Relaxed surfaces of Pt5SiSb (P4/mmm)

Miller indices refer to the conventional cell with roughly a = 4.0 Å, c = 7.1 Å. A slab's termination, or an adsorbate's site, needn't be the most stable one. Unless it was free, the lattice is the bulk crystal's, which may come from another functional.

A (001) slab with OH added as an adsorbate (HOPt20Sb4Si4), relaxed in RPBE with the first 16 atoms held:
30
Lattice="8.0239 0 0 0 8.0239 0 0 0 21.6034" pbc="T T F"
Pt 0 7.991 6.141
Pt 4.012 7.991 6.141
Sb 2.006 6.148 6.154
Sb 6.018 6.148 6.154
Pt 2.006 3.975 7.969
Pt 6.018 3.975 7.969
Pt 0 1.968 8.09
Pt 4.012 1.968 8.09
Pt 0 5.993 8.102
Pt 4.012 5.993 8.102
Pt 2.006 0.031 8.172
Pt 6.018 0.031 8.172
Si 0 3.984 9.437
Si 4.012 3.984 9.437
Si 0 7.996 9.666
Si 4.012 7.996 9.666
Pt 6.018 4.055 10.947
Pt 0.003 2.045 11.004
Pt 4.015 1.982 10.997
Pt 2.006 4.057 10.953
Pt 0 5.984 11
Pt 4.014 5.971 11.01
Pt 2 7.98 11.124
Pt 6.027 7.982 11.125
Sb 1.998 2.096 12.925
Sb 6.043 2.108 12.931
Pt 4.017 3.944 12.952
Pt 0.01 3.982 13.063
H 7.94 6.016 14.439
O 0.018 5.086 14.714

A (001) slab with OH added as an adsorbate (HOPt20Sb4Si4), relaxed in RPBE with the first 16 atoms held:
30
Lattice="8.0239 0 0 0 8.0239 0 0 0 21.6034" pbc="T T F"
Pt 0 7.991 6.141
Pt 4.012 7.991 6.141
Sb 2.006 6.148 6.154
Sb 6.018 6.148 6.154
Pt 2.006 3.975 7.969
Pt 6.018 3.975 7.969
Pt 0 1.968 8.09
Pt 4.012 1.968 8.09
Pt 0 5.993 8.102
Pt 4.012 5.993 8.102
Pt 2.006 0.031 8.172
Pt 6.018 0.031 8.172
Si 0 3.984 9.437
Si 4.012 3.984 9.437
Si 0 7.996 9.666
Si 4.012 7.996 9.666
Pt 2.006 3.95 10.848
Pt 4.06 1.985 11.03
Pt 7.976 1.985 11.03
Pt 0.03 5.96 10.983
Pt 3.982 5.96 10.983
Pt 6.018 4.124 11.104
Pt 2.006 7.925 11.105
Pt 6.018 7.968 11.134
Sb 2.006 1.898 12.879
Sb 6.018 2.27 13.014
Pt 0.214 4.014 13.005
Pt 3.798 4.014 13.005
H 2.006 5.71 13.985
O 2.006 4.748 14.145
